Relaxed structures from a DFT study of the Zr vacancy on Si/Zr-terminated C49 ZrSi2(001)

They can include metastable forms and reference structures, such as a clean host or a free molecule. Learned potentials proposed many of the starting structures, and made any amorphous part.

A slab (Si84Zr41), relaxed in r2SCAN with the first 63 atoms held:
125
Lattice="12.9073 -7.4329 0 0 14.8658 0 0 0 24" pbc="T T F"
Si 7.376 -3.72 6.5
Si 11.063 -3.72 6.5
Si 1.844 -0.768 6.5
Si 5.532 -0.768 6.5
Si 9.22 -0.768 6.5
Zr 0 1.574 6.5
Zr 3.688 1.574 6.5
Zr 7.376 1.574 6.5
Zr 11.063 1.574 6.5
Si 1.844 3.713 6.5
Si 5.532 3.713 6.5
Si 9.219 3.713 6.5
Si 0 6.665 6.5
Si 3.688 6.665 6.5
Si 7.376 6.665 6.5
Si 11.063 6.665 6.5
Zr 1.844 9.007 6.5
Zr 5.532 9.007 6.5
Zr 9.219 9.007 6.5
Si 0 11.146 6.5
Si 3.688 11.146 6.5
Si 9.22 -3.713 8.333
Zr 3.688 -1.574 8.333
Zr 7.376 -1.574 8.333
Zr 11.063 -1.574 8.333
Si 1.844 0.768 8.333
Si 5.532 0.768 8.333
Si 9.22 0.768 8.333
Si 0 3.72 8.333
Si 3.688 3.72 8.333
Si 7.376 3.72 8.333
Si 11.063 3.72 8.333
Zr 1.844 5.859 8.333
Zr 5.532 5.859 8.333
Zr 9.22 5.859 8.333
Si 0 8.201 8.333
Si 3.688 8.201 8.333
Si 7.376 8.201 8.333
Si 11.063 8.201 8.333
Si 1.844 11.153 8.333
Si 5.532 11.153 8.333
Zr 0 13.291 8.333
Si 7.376 -3.72 10.166
Si 11.063 -3.72 10.166
Si 1.844 -0.768 10.166
Si 5.532 -0.768 10.166
Si 9.22 -0.768 10.166
Zr 0 1.574 10.166
Zr 3.688 1.574 10.166
Zr 7.376 1.574 10.166
Zr 11.063 1.574 10.166
Si 1.844 3.713 10.166
Si 5.532 3.713 10.166
Si 9.219 3.713 10.166
Si 0 6.665 10.166
Si 3.688 6.665 10.166
Si 7.376 6.665 10.166
Si 11.063 6.665 10.166
Zr 1.844 9.007 10.166
Zr 5.532 9.007 10.166
Zr 9.219 9.007 10.166
Si 0 11.146 10.166
Si 3.688 11.146 10.166
Si 9.165 -3.732 11.964
Zr 3.703 -1.562 11.995
Zr 7.385 -1.585 12.009
Si 1.875 0.778 12.022
Si 5.552 0.761 12.018
Si 9.21 0.775 12
Si 12.902 0.765 12.018
Si 0.045 3.684 12.016
Si 3.689 3.704 11.996
Si 7.375 3.724 11.991
Si 11.057 3.731 11.974
Zr 5.509 5.879 12.013
Zr 9.209 5.881 11.995
Si 3.692 8.129 12.029
Si 7.351 8.206 11.991
Si 11.087 8.204 12.005
Si 1.849 11.148 11.979
Si 5.508 11.126 11.968
Zr 0.01 13.311 12
Zr 11.085 -1.553 12.094
Zr 1.788 5.868 12.058
Si 10.956 -3.955 13.519
Si 7.314 -3.737 13.793
Si 1.858 -0.78 13.825
Si 5.553 -0.778 13.832
Si 9.13 -0.706 13.847
Zr 11.013 1.591 13.848
Si 11.066 6.655 13.829
Zr 9.212 8.895 13.803
Zr 5.508 8.953 13.847
Zr 0.03 1.467 13.884
Zr 3.763 1.487 13.937
Zr 7.4 1.558 13.917
Si 2.07 3.584 13.877
Si 5.581 3.747 13.88
Si 12.906 3.707 13.938
Si 9.207 3.753 13.899
Si 7.369 6.748 13.871
Zr 1.901 9.007 13.852
Si 3.676 11.138 13.857
Si 3.562 6.636 13.965
Si 0.034 7.032 14.069
Zr 12.816 -2.871 14.909
Si 10.954 -0.982 15.292
Si 11.053 3.791 15.55
Si 5.478 11.146 15.535
Si 1.869 11.2 15.54
Zr 3.699 -1.574 15.586
Zr 7.323 -1.647 15.612
Si 3.854 3.763 15.583
Si 7.378 3.805 15.565
Zr 9.213 5.9 15.598
Zr 5.539 5.959 15.63
Zr 0.015 13.314 15.596
Si 10.791 -4.554 15.816
Si 1.863 0.488 15.8
Si 5.58 0.46 15.828
Si 11.061 7.929 15.845
Si 3.694 8.033 15.807
Si 8.267 -4.398 15.947
Si 9.23 0.543 15.896
Si 7.448 8.079 15.899

A slab (Si84Zr41), relaxed in r2SCAN with the first 63 atoms held:
125
Lattice="12.9073 -7.4329 0 0 14.8658 0 0 0 24" pbc="T T F"
Si 7.376 -3.72 6.5
Si 11.063 -3.72 6.5
Si 1.844 -0.768 6.5
Si 5.532 -0.768 6.5
Si 9.22 -0.768 6.5
Zr 0 1.574 6.5
Zr 3.688 1.574 6.5
Zr 7.376 1.574 6.5
Zr 11.063 1.574 6.5
Si 1.844 3.713 6.5
Si 5.532 3.713 6.5
Si 9.219 3.713 6.5
Si 0 6.665 6.5
Si 3.688 6.665 6.5
Si 7.376 6.665 6.5
Si 11.063 6.665 6.5
Zr 1.844 9.007 6.5
Zr 5.532 9.007 6.5
Zr 9.219 9.007 6.5
Si 0 11.146 6.5
Si 3.688 11.146 6.5
Si 9.22 -3.713 8.333
Zr 3.688 -1.574 8.333
Zr 7.376 -1.574 8.333
Zr 11.063 -1.574 8.333
Si 1.844 0.768 8.333
Si 5.532 0.768 8.333
Si 9.22 0.768 8.333
Si 0 3.72 8.333
Si 3.688 3.72 8.333
Si 7.376 3.72 8.333
Si 11.063 3.72 8.333
Zr 1.844 5.859 8.333
Zr 5.532 5.859 8.333
Zr 9.22 5.859 8.333
Si 0 8.201 8.333
Si 3.688 8.201 8.333
Si 7.376 8.201 8.333
Si 11.063 8.201 8.333
Si 1.844 11.153 8.333
Si 5.532 11.153 8.333
Zr 0 13.291 8.333
Si 7.376 -3.72 10.166
Si 11.063 -3.72 10.166
Si 1.844 -0.768 10.166
Si 5.532 -0.768 10.166
Si 9.22 -0.768 10.166
Zr 0 1.574 10.166
Zr 3.688 1.574 10.166
Zr 7.376 1.574 10.166
Zr 11.063 1.574 10.166
Si 1.844 3.713 10.166
Si 5.532 3.713 10.166
Si 9.219 3.713 10.166
Si 0 6.665 10.166
Si 3.688 6.665 10.166
Si 7.376 6.665 10.166
Si 11.063 6.665 10.166
Zr 1.844 9.007 10.166
Zr 5.532 9.007 10.166
Zr 9.219 9.007 10.166
Si 0 11.146 10.166
Si 3.688 11.146 10.166
Si 9.16 -3.739 11.95
Zr 3.7 -1.566 11.996
Zr 7.407 -1.572 12.026
Zr 11.099 -1.565 12.046
Si 9.211 0.707 12.034
Si 1.867 0.776 12.023
Si 5.555 0.769 12.011
Si 12.893 0.77 12.01
Si 0.046 3.678 12.037
Si 3.67 3.704 12.018
Si 7.385 3.708 11.977
Si 11.052 3.721 11.989
Zr 5.527 5.863 11.993
Zr 9.205 5.888 11.995
Si 3.681 8.198 11.992
Si 7.341 8.205 11.994
Si 11.082 8.214 12.005
Si 5.513 11.136 11.978
Si 1.841 11.158 11.971
Zr 0.005 13.313 11.999
Zr 1.797 5.875 12.098
Si 10.918 -3.894 13.535
Si 7.32 -3.722 13.8
Si 1.849 -0.791 13.824
Si 5.559 -0.77 13.835
Si 5.61 3.728 13.847
Si 3.763 6.689 13.825
Si 11.059 6.667 13.829
Zr 9.194 8.902 13.801
Zr 1.863 9.015 13.83
Zr 0.026 1.471 13.894
Zr 3.757 1.476 13.938
Zr 7.395 1.52 13.869
Zr 10.988 1.6 13.861
Si 9.206 3.733 13.891
Si 12.899 3.712 13.934
Si 7.372 6.738 13.862
Zr 5.475 8.97 13.884
Si 3.671 11.151 13.868
Si 9.327 -0.777 13.954
Si 12.823 -0.398 14.046
Si 2.04 3.533 13.976
Zr 12.814 -2.844 14.918
Si 1.917 6.345 15.216
Si 11.042 3.791 15.549
Si 1.859 11.208 15.541
Si 5.488 11.173 15.55
Zr 3.7 -1.566 15.59
Zr 7.352 -1.597 15.619
Si 3.998 3.638 15.624
Si 7.385 3.759 15.554
Zr 5.582 5.888 15.617
Zr 9.208 5.894 15.591
Zr 0.006 13.315 15.595
Si 10.772 -4.562 15.813
Si 1.858 0.487 15.794
Si 5.582 0.471 15.822
Si 8.257 -4.393 15.945
Si 9.189 0.482 15.862
Si 11.049 7.93 15.854
Si 3.58 7.959 15.864
Si 7.433 8.067 15.899

A slab (Si84Zr41), relaxed in r2SCAN with the first 63 atoms held:
125
Lattice="12.9073 -7.4329 0 0 14.8658 0 0 0 24" pbc="T T F"
Si 7.376 -3.72 6.5
Si 11.063 -3.72 6.5
Si 1.844 -0.768 6.5
Si 5.532 -0.768 6.5
Si 9.22 -0.768 6.5
Zr 0 1.574 6.5
Zr 3.688 1.574 6.5
Zr 7.376 1.574 6.5
Zr 11.063 1.574 6.5
Si 1.844 3.713 6.5
Si 5.532 3.713 6.5
Si 9.219 3.713 6.5
Si 0 6.665 6.5
Si 3.688 6.665 6.5
Si 7.376 6.665 6.5
Si 11.063 6.665 6.5
Zr 1.844 9.007 6.5
Zr 5.532 9.007 6.5
Zr 9.219 9.007 6.5
Si 0 11.146 6.5
Si 3.688 11.146 6.5
Si 9.22 -3.713 8.333
Zr 3.688 -1.574 8.333
Zr 7.376 -1.574 8.333
Zr 11.063 -1.574 8.333
Si 1.844 0.768 8.333
Si 5.532 0.768 8.333
Si 9.22 0.768 8.333
Si 0 3.72 8.333
Si 3.688 3.72 8.333
Si 7.376 3.72 8.333
Si 11.063 3.72 8.333
Zr 1.844 5.859 8.333
Zr 5.532 5.859 8.333
Zr 9.22 5.859 8.333
Si 0 8.201 8.333
Si 3.688 8.201 8.333
Si 7.376 8.201 8.333
Si 11.063 8.201 8.333
Si 1.844 11.153 8.333
Si 5.532 11.153 8.333
Zr 0 13.291 8.333
Si 7.376 -3.72 10.166
Si 11.063 -3.72 10.166
Si 1.844 -0.768 10.166
Si 5.532 -0.768 10.166
Si 9.22 -0.768 10.166
Zr 0 1.574 10.166
Zr 3.688 1.574 10.166
Zr 7.376 1.574 10.166
Zr 11.063 1.574 10.166
Si 1.844 3.713 10.166
Si 5.532 3.713 10.166
Si 9.219 3.713 10.166
Si 0 6.665 10.166
Si 3.688 6.665 10.166
Si 7.376 6.665 10.166
Si 11.063 6.665 10.166
Zr 1.844 9.007 10.166
Zr 5.532 9.007 10.166
Zr 9.219 9.007 10.166
Si 0 11.146 10.166
Si 3.688 11.146 10.166
Si 9.196 -3.744 11.999
Zr 3.687 -1.567 12
Zr 7.374 -1.569 12.003
Zr 11.068 -1.574 12.021
Si 1.848 0.765 12.021
Si 5.53 0.776 12.027
Si 9.216 0.77 12.015
Si 12.906 0.774 12.022
Si 0.009 3.697 12.005
Si 3.678 3.711 12.016
Si 7.373 3.7 11.993
Si 11.051 3.704 12
Zr 1.86 5.874 12.013
Zr 5.523 5.862 12.006
Zr 9.216 5.869 12.007
Zr 12.903 5.868 12.005
Si 3.683 8.201 12.01
Si 7.381 8.205 12.005
Si 11.059 8.205 12.031
Si 1.836 11.136 12.002
Si 5.526 11.145 11.977
Si 11.034 -3.728 13.673
Si 7.338 -3.73 13.839
Si 1.835 -0.779 13.828
Si 5.518 -0.753 13.831
Si 9.214 -0.765 13.825
Si 12.891 -0.76 13.838
Si 1.874 3.623 13.797
Si 7.379 6.679 13.823
Zr 5.547 8.977 13.846
Zr 12.906 -5.918 13.886
Zr 3.679 1.537 13.946
Zr 7.399 1.508 13.942
Zr 11.049 1.539 13.886
Si 5.553 3.725 13.867
Si 9.235 3.709 13.903
Si 11.06 6.673 13.854
Si 3.765 6.861 13.938
Zr 1.83 8.947 13.878
Zr 9.198 8.958 13.933
Si -0.001 11.117 13.926
Si 3.67 11.118 13.924
Si 2.078 5.662 15.019
Si 7.373 3.773 15.54
Si 5.539 11.179 15.542
Zr 10.976 -1.666 15.576
Zr 3.679 -1.56 15.592
Zr 7.349 -1.546 15.585
Si 3.818 3.722 15.629
Si 11.053 3.768 15.564
Zr 5.581 5.826 15.569
Zr 9.203 5.884 15.591
Si 1.843 11.158 15.563
Zr 0.011 13.291 15.595
Si 8.984 -3.683 15.673
Si 1.822 0.484 15.808
Si 5.507 0.509 15.815
Si 9.295 0.475 15.809
Si 7.301 7.963 15.801
Si 11.182 -4.55 15.875
Si 11.08 7.909 15.892
Si 0.48 7.21 16.035

A slab (Si84Zr41), relaxed in r2SCAN with the first 63 atoms held:
125
Lattice="12.9073 -7.4329 0 0 14.8658 0 0 0 24" pbc="T T F"
Si 7.376 -3.72 6.5
Si 11.063 -3.72 6.5
Si 1.844 -0.768 6.5
Si 5.532 -0.768 6.5
Si 9.22 -0.768 6.5
Zr 0 1.574 6.5
Zr 3.688 1.574 6.5
Zr 7.376 1.574 6.5
Zr 11.063 1.574 6.5
Si 1.844 3.713 6.5
Si 5.532 3.713 6.5
Si 9.219 3.713 6.5
Si 0 6.665 6.5
Si 3.688 6.665 6.5
Si 7.376 6.665 6.5
Si 11.063 6.665 6.5
Zr 1.844 9.007 6.5
Zr 5.532 9.007 6.5
Zr 9.219 9.007 6.5
Si 0 11.146 6.5
Si 3.688 11.146 6.5
Si 9.22 -3.713 8.333
Zr 3.688 -1.574 8.333
Zr 7.376 -1.574 8.333
Zr 11.063 -1.574 8.333
Si 1.844 0.768 8.333
Si 5.532 0.768 8.333
Si 9.22 0.768 8.333
Si 0 3.72 8.333
Si 3.688 3.72 8.333
Si 7.376 3.72 8.333
Si 11.063 3.72 8.333
Zr 1.844 5.859 8.333
Zr 5.532 5.859 8.333
Zr 9.22 5.859 8.333
Si 0 8.201 8.333
Si 3.688 8.201 8.333
Si 7.376 8.201 8.333
Si 11.063 8.201 8.333
Si 1.844 11.153 8.333
Si 5.532 11.153 8.333
Zr 0 13.291 8.333
Si 7.376 -3.72 10.166
Si 11.063 -3.72 10.166
Si 1.844 -0.768 10.166
Si 5.532 -0.768 10.166
Si 9.22 -0.768 10.166
Zr 0 1.574 10.166
Zr 3.688 1.574 10.166
Zr 7.376 1.574 10.166
Zr 11.063 1.574 10.166
Si 1.844 3.713 10.166
Si 5.532 3.713 10.166
Si 9.219 3.713 10.166
Si 0 6.665 10.166
Si 3.688 6.665 10.166
Si 7.376 6.665 10.166
Si 11.063 6.665 10.166
Zr 1.844 9.007 10.166
Zr 5.532 9.007 10.166
Zr 9.219 9.007 10.166
Si 0 11.146 10.166
Si 3.688 11.146 10.166
Si 9.221 -3.722 11.975
Si 12.887 -3.741 11.997
Zr 7.376 -1.562 11.999
Zr 11.069 -1.573 12.002
Zr 3.683 -1.542 12.012
Si 1.835 0.787 12.024
Si 5.538 0.779 12.01
Si 9.229 0.784 12.021
Si 3.704 3.7 12.019
Si 7.361 3.713 12.011
Si 11.058 3.703 11.988
Zr 1.874 5.858 12.027
Zr 5.528 5.879 12.038
Zr 9.193 5.865 12.017
Zr 12.905 5.866 12.01
Si 0.012 8.204 12.012
Si 7.361 8.175 12.028
Si 11.061 8.211 12.005
Si 1.824 11.133 11.994
Si 5.543 11.143 11.987
Si 3.685 8.14 12.054
Si 1.809 3.693 13.671
Si 3.673 11.198 13.718
Si 11.026 -3.737 13.836
Si 5.534 -0.752 13.826
Si 9.227 -0.738 13.823
Si 5.578 3.613 13.784
Si 0.017 6.674 13.819
Si 11.053 6.685 13.818
Zr 5.487 9.041 13.842
Zr 12.881 -5.921 13.93
Si 7.411 -3.733 13.867
Si 1.834 -0.729 13.858
Zr 3.686 1.506 13.882
Zr 7.374 1.519 13.94
Zr 11.107 1.507 13.937
Si 9.256 3.719 13.851
Si 12.891 3.698 13.866
Zr 1.873 8.975 13.905
Zr 9.22 8.972 13.857
Si 3.694 6.756 14.029
Si 7.361 6.874 14.007
Si 5.634 5.601 15.07
Zr 1.74 5.702 15.544
Si 9.222 -3.687 15.556
Zr 3.696 -1.621 15.574
Zr 11.057 -1.556 15.573
Zr 7.406 -1.524 15.59
Si 7.548 3.683 15.598
Si 11.068 3.763 15.552
Zr 9.259 5.815 15.561
Zr 12.864 5.9 15.59
Si 1.709 11.281 15.624
Si 5.728 11.262 15.638
Si 12.673 -3.693 15.662
Si 5.498 0.479 15.815
Si 9.236 0.528 15.808
Si 0.103 7.872 15.823
Si 10.973 7.962 15.803
Si 1.877 0.468 15.911
Si 1.971 2.863 15.876
Si 3.715 10.06 15.875

A slab (Si84Zr41), relaxed in r2SCAN with the first 63 atoms held:
125
Lattice="12.9073 -7.4329 0 0 14.8658 0 0 0 24" pbc="T T F"
Si 7.376 -3.72 6.5
Si 11.063 -3.72 6.5
Si 1.844 -0.768 6.5
Si 5.532 -0.768 6.5
Si 9.22 -0.768 6.5
Zr 0 1.574 6.5
Zr 3.688 1.574 6.5
Zr 7.376 1.574 6.5
Zr 11.063 1.574 6.5
Si 1.844 3.713 6.5
Si 5.532 3.713 6.5
Si 9.219 3.713 6.5
Si 0 6.665 6.5
Si 3.688 6.665 6.5
Si 7.376 6.665 6.5
Si 11.063 6.665 6.5
Zr 1.844 9.007 6.5
Zr 5.532 9.007 6.5
Zr 9.219 9.007 6.5
Si 0 11.146 6.5
Si 3.688 11.146 6.5
Si 9.22 -3.713 8.333
Zr 3.688 -1.574 8.333
Zr 7.376 -1.574 8.333
Zr 11.063 -1.574 8.333
Si 1.844 0.768 8.333
Si 5.532 0.768 8.333
Si 9.22 0.768 8.333
Si 0 3.72 8.333
Si 3.688 3.72 8.333
Si 7.376 3.72 8.333
Si 11.063 3.72 8.333
Zr 1.844 5.859 8.333
Zr 5.532 5.859 8.333
Zr 9.22 5.859 8.333
Si 0 8.201 8.333
Si 3.688 8.201 8.333
Si 7.376 8.201 8.333
Si 11.063 8.201 8.333
Si 1.844 11.153 8.333
Si 5.532 11.153 8.333
Zr 0 13.291 8.333
Si 7.376 -3.72 10.166
Si 11.063 -3.72 10.166
Si 1.844 -0.768 10.166
Si 5.532 -0.768 10.166
Si 9.22 -0.768 10.166
Zr 0 1.574 10.166
Zr 3.688 1.574 10.166
Zr 7.376 1.574 10.166
Zr 11.063 1.574 10.166
Si 1.844 3.713 10.166
Si 5.532 3.713 10.166
Si 9.219 3.713 10.166
Si 0 6.665 10.166
Si 3.688 6.665 10.166
Si 7.376 6.665 10.166
Si 11.063 6.665 10.166
Zr 1.844 9.007 10.166
Zr 5.532 9.007 10.166
Zr 9.219 9.007 10.166
Si 0 11.146 10.166
Si 3.688 11.146 10.166
Si 9.216 -3.726 11.979
Si 12.892 -3.73 11.998
Zr 7.366 -1.58 12.003
Zr 11.061 -1.568 12.001
Zr 3.686 -1.543 12.001
Si 1.842 0.795 12.019
Si 5.538 0.784 12.007
Si 9.219 0.783 12.016
Si 12.905 0.789 12.016
Si 3.681 3.727 11.996
Si 7.37 3.7 11.997
Si 11.05 3.72 11.989
Zr 1.849 5.879 12.021
Zr 5.559 5.866 12.03
Zr 9.215 5.874 12.021
Si 7.377 8.134 12.042
Si 11.073 8.22 12
Si 1.833 11.135 11.994
Si 5.529 11.132 11.989
Zr 0.007 13.304 12.007
Si 3.668 8.158 12.052
Si 5.551 3.619 13.709
Si 1.819 3.731 13.677
Si 11.021 -3.722 13.836
Si 5.527 -0.735 13.821
Si 9.205 -0.729 13.822
Si 12.899 -0.733 13.822
Si 11.091 6.711 13.815
Si 3.672 11.205 13.796
Zr 12.895 -5.886 13.925
Si 7.398 -3.756 13.879
Si 1.852 -0.708 13.851
Zr 3.698 1.532 13.881
Zr 7.368 1.521 13.888
Si 9.222 3.734 13.908
Si 12.877 3.712 13.875
Si 3.771 6.623 13.934
Zr 1.855 8.963 13.926
Zr 5.481 8.969 13.884
Zr 9.227 8.963 13.864
Zr 11.065 1.528 13.951
Si 7.317 6.893 14.092
Si 7.123 4.576 15.14
Si 9.222 -3.676 15.556
Zr 3.694 -1.577 15.588
Zr 7.382 -1.537 15.58
Zr 11.031 -1.547 15.579
Si 11.07 3.806 15.564
Zr 1.743 5.811 15.573
Zr 9.34 5.916 15.563
Zr 12.898 5.918 15.583
Si 1.757 11.279 15.577
Si 5.622 11.257 15.582
Si 12.665 -3.681 15.673
Si 5.508 0.504 15.799
Si 9.207 0.532 15.805
Si 0.015 7.921 15.815
Si 11.026 8.029 15.793
Si 1.887 0.507 15.9
Si 1.976 2.909 15.877
Si 3.715 7.65 16.004
Si 3.704 9.967 16.02

A slab (Si84Zr41), relaxed in r2SCAN with the first 63 atoms held:
125
Lattice="12.9073 -7.4329 0 0 14.8658 0 0 0 24" pbc="T T F"
Si 7.376 -3.72 6.5
Si 11.063 -3.72 6.5
Si 1.844 -0.768 6.5
Si 5.532 -0.768 6.5
Si 9.22 -0.768 6.5
Zr 0 1.574 6.5
Zr 3.688 1.574 6.5
Zr 7.376 1.574 6.5
Zr 11.063 1.574 6.5
Si 1.844 3.713 6.5
Si 5.532 3.713 6.5
Si 9.219 3.713 6.5
Si 0 6.665 6.5
Si 3.688 6.665 6.5
Si 7.376 6.665 6.5
Si 11.063 6.665 6.5
Zr 1.844 9.007 6.5
Zr 5.532 9.007 6.5
Zr 9.219 9.007 6.5
Si 0 11.146 6.5
Si 3.688 11.146 6.5
Si 9.22 -3.713 8.333
Zr 3.688 -1.574 8.333
Zr 7.376 -1.574 8.333
Zr 11.063 -1.574 8.333
Si 1.844 0.768 8.333
Si 5.532 0.768 8.333
Si 9.22 0.768 8.333
Si 0 3.72 8.333
Si 3.688 3.72 8.333
Si 7.376 3.72 8.333
Si 11.063 3.72 8.333
Zr 1.844 5.859 8.333
Zr 5.532 5.859 8.333
Zr 9.22 5.859 8.333
Si 0 8.201 8.333
Si 3.688 8.201 8.333
Si 7.376 8.201 8.333
Si 11.063 8.201 8.333
Si 1.844 11.153 8.333
Si 5.532 11.153 8.333
Zr 0 13.291 8.333
Si 7.376 -3.72 10.166
Si 11.063 -3.72 10.166
Si 1.844 -0.768 10.166
Si 5.532 -0.768 10.166
Si 9.22 -0.768 10.166
Zr 0 1.574 10.166
Zr 3.688 1.574 10.166
Zr 7.376 1.574 10.166
Zr 11.063 1.574 10.166
Si 1.844 3.713 10.166
Si 5.532 3.713 10.166
Si 9.219 3.713 10.166
Si 0 6.665 10.166
Si 3.688 6.665 10.166
Si 7.376 6.665 10.166
Si 11.063 6.665 10.166
Zr 1.844 9.007 10.166
Zr 5.532 9.007 10.166
Zr 9.219 9.007 10.166
Si 0 11.146 10.166
Si 3.688 11.146 10.166
Si 9.235 -3.724 12.004
Si 12.892 -3.725 12.029
Zr 3.693 -1.559 12.009
Zr 7.369 -1.58 11.994
Zr 11.078 -1.558 12.01
Si 1.845 0.776 12.03
Si 5.54 0.775 12.014
Si 9.223 0.785 11.998
Si 3.71 3.69 11.993
Si 7.382 3.701 11.984
Si 11.063 3.708 11.993
Zr 1.822 5.865 12.034
Zr 5.534 5.858 12.002
Zr 9.217 5.869 12.002
Si 0.002 8.15 12.04
Si 3.689 8.204 12.01
Si 7.372 8.21 12.025
Si 11.058 8.202 12.021
Si 1.851 11.141 11.991
Si 5.523 11.129 11.994
Zr 0.003 13.305 12.004
Si 1.876 3.697 13.663
Si 10.989 -3.77 13.839
Si 5.532 -0.754 13.831
Si 9.168 -0.746 13.8
Si 5.585 3.687 13.833
Si 3.695 6.673 13.819
Si 7.383 6.684 13.832
Si 11.071 6.654 13.829
Zr 12.901 -5.917 13.889
Si 7.331 -3.721 13.86
Si 1.842 -0.757 13.854
Zr 3.71 1.513 13.921
Zr 7.401 1.513 13.889
Zr 11.05 1.53 13.854
Si 9.225 3.694 13.909
Si 12.905 3.685 13.929
Zr 5.501 8.935 13.938
Zr 1.855 8.97 13.87
Zr 9.223 8.967 13.947
Si 3.679 11.14 13.907
Si 0.033 6.835 14.056
Si 11.02 -1.662 15.052
Si 11.055 3.741 15.548
Zr 1.98 5.706 15.546
Si 5.528 11.197 15.545
Si 9.038 -3.746 15.597
Zr 3.698 -1.554 15.598
Zr 7.34 -1.57 15.602
Si 7.374 3.738 15.552
Zr 5.551 5.875 15.577
Zr 9.219 5.87 15.592
Zr 12.894 5.861 15.596
Si 1.851 11.201 15.555
Si 3.945 3.73 15.67
Si 5.561 0.533 15.811
Si 3.595 7.895 15.808
Si 7.392 7.94 15.82
Si 11.075 7.913 15.812
Si 9.536 0.198 15.917
Si 1.826 0.475 15.895
Si 1.731 2.871 15.864

A slab (Si84Zr41), relaxed in r2SCAN with the first 63 atoms held:
125
Lattice="12.9073 -7.4329 0 0 14.8658 0 0 0 24" pbc="T T F"
Si 7.376 -3.72 6.5
Si 11.063 -3.72 6.5
Si 1.844 -0.768 6.5
Si 5.532 -0.768 6.5
Si 9.22 -0.768 6.5
Zr 0 1.574 6.5
Zr 3.688 1.574 6.5
Zr 7.376 1.574 6.5
Zr 11.063 1.574 6.5
Si 1.844 3.713 6.5
Si 5.532 3.713 6.5
Si 9.219 3.713 6.5
Si 0 6.665 6.5
Si 3.688 6.665 6.5
Si 7.376 6.665 6.5
Si 11.063 6.665 6.5
Zr 1.844 9.007 6.5
Zr 5.532 9.007 6.5
Zr 9.219 9.007 6.5
Si 0 11.146 6.5
Si 3.688 11.146 6.5
Si 9.22 -3.713 8.333
Zr 3.688 -1.574 8.333
Zr 7.376 -1.574 8.333
Zr 11.063 -1.574 8.333
Si 1.844 0.768 8.333
Si 5.532 0.768 8.333
Si 9.22 0.768 8.333
Si 0 3.72 8.333
Si 3.688 3.72 8.333
Si 7.376 3.72 8.333
Si 11.063 3.72 8.333
Zr 1.844 5.859 8.333
Zr 5.532 5.859 8.333
Zr 9.22 5.859 8.333
Si 0 8.201 8.333
Si 3.688 8.201 8.333
Si 7.376 8.201 8.333
Si 11.063 8.201 8.333
Si 1.844 11.153 8.333
Si 5.532 11.153 8.333
Zr 0 13.291 8.333
Si 7.376 -3.72 10.166
Si 11.063 -3.72 10.166
Si 1.844 -0.768 10.166
Si 5.532 -0.768 10.166
Si 9.22 -0.768 10.166
Zr 0 1.574 10.166
Zr 3.688 1.574 10.166
Zr 7.376 1.574 10.166
Zr 11.063 1.574 10.166
Si 1.844 3.713 10.166
Si 5.532 3.713 10.166
Si 9.219 3.713 10.166
Si 0 6.665 10.166
Si 3.688 6.665 10.166
Si 7.376 6.665 10.166
Si 11.063 6.665 10.166
Zr 1.844 9.007 10.166
Zr 5.532 9.007 10.166
Zr 9.219 9.007 10.166
Si 0 11.146 10.166
Si 3.688 11.146 10.166
Si 9.208 -3.735 11.983
Zr 3.69 -1.55 12
Zr 7.368 -1.576 12
Zr 11.083 -1.555 12.031
Si 1.856 0.801 12.011
Si 5.534 0.799 12.016
Si 9.213 0.785 12.003
Si 0.019 3.715 12.021
Si 3.674 3.716 11.995
Si 7.382 3.714 11.988
Si 11.055 3.71 11.988
Zr 1.811 5.876 11.995
Zr 5.533 5.867 12.007
Zr 9.217 5.882 12.008
Si 7.37 8.208 12.012
Si 11.07 8.225 12.024
Si 1.84 11.129 11.988
Si 5.525 11.125 11.977
Zr 0.01 13.298 12.007
Si 12.899 0.702 12.058
Si 3.696 8.117 12.064
Si 11.037 -3.726 13.656
Si 7.357 -3.747 13.783
Si 1.846 -0.727 13.825
Si 5.521 -0.705 13.825
Si 9.211 -0.733 13.808
Si 1.933 3.731 13.782
Si 7.37 6.694 13.831
Si 11.074 6.71 13.847
Si 3.688 11.2 13.778
Zr 0.025 1.536 13.884
Zr 7.398 1.523 13.943
Zr 11.048 1.543 13.87
Zr 3.68 1.564 13.93
Si 5.575 3.707 13.879
Si 9.237 3.721 13.9
Si 12.88 3.678 13.879
Zr 1.888 8.946 13.898
Zr 5.505 8.954 13.92
Zr 9.201 8.958 13.909
Si 3.551 6.489 13.951
Si 0.036 6.809 14.032
Zr 10.935 -1.698 15.506
Si 7.409 3.772 15.548
Si 3.739 3.909 15.479
Zr 3.692 -1.57 15.583
Zr 7.374 -1.529 15.567
Si 11.066 3.783 15.561
Zr 5.578 5.883 15.613
Zr 9.222 5.893 15.589
Si 5.652 11.24 15.577
Si 1.764 11.264 15.564
Zr 0.007 13.322 15.581
Si 8.969 -3.684 15.65
Si 1.847 0.51 15.812
Si 5.506 0.528 15.82
Si 9.324 0.485 15.801
Si 7.384 7.976 15.82
Si 11.175 -4.542 15.867
Si 11.089 7.937 15.901
Si 3.56 7.677 15.959
Si 3.671 9.981 15.986
